Relaxed crystal structures

HfZrN (Pmn21), relaxed in r2SCAN:
{"group": "Pmn2_1", "cell": {"a": 3.274, "b": 5.371, "c": 5.369}, "sites": [["Hf", "2a", 0, 0.5458, 0.293], ["Zr", "2a", 0, 0.9547, 0.6999], ["N", "2a", 0, 0.2571, -0.0059]]}

Hf2Zr2O (C2/m), relaxed in r2SCAN:
{"group": "I2/m", "cell": {"a": 5.621, "b": 3.245, "c": 10.251, "beta": 91.35}, "sites": [["Hf", "4i", 0.3309, 0, 0.1318], ["Zr", "4i", 0.3389, 0, 0.6259], ["O", "2a", 0, 0, 0]]}

Hf2Zr2O (C2/m), relaxed in PBEsol:
{"group": "I2/m", "cell": {"a": 5.58, "b": 3.21, "c": 10.178, "beta": 91.13}, "sites": [["Hf", "4i", 0.3331, 0, 0.1314], ["Zr", "4i", 0.3395, 0, 0.6257], ["O", "2a", 0, 0, 0]]}

Hf2Zr2O (P4/mmm), relaxed in PBEsol:
{"group": "P4/mmm", "cell": {"a": 4.506, "c": 4.409}, "sites": [["Hf", "1a", 0, 0, 0], ["Hf", "1c", 0.5, 0.5, 0], ["Zr", "2e", 0, 0.5, 0.5], ["O", "1b", 0, 0, 0.5]]}

HfZr3S6 (C2/m), relaxed in r2SCAN:
{"group": "C2/m", "cell": {"a": 6.263, "b": 10.833, "c": 6.327, "beta": 109.07}, "sites": [["Hf", "2a", 0, 0, 0], ["Zr", "2d", 0, 0.5, 0.5], ["Zr", "4h", 0, 0.1767, 0.5], ["S", "4i", 0.2472, 0, 0.7487], ["S", "8j", 0.2468, 0.167, 0.2362]]}

HfZr2N (Immm), relaxed in r2SCAN:
{"group": "Immm", "cell": {"a": 3.349, "b": 9.869, "c": 4.382}, "sites": [["Hf", "2c", 0.5, 0.5, 0], ["Zr", "4h", 0, 0.3449, 0.5], ["N", "2a", 0, 0, 0]]}
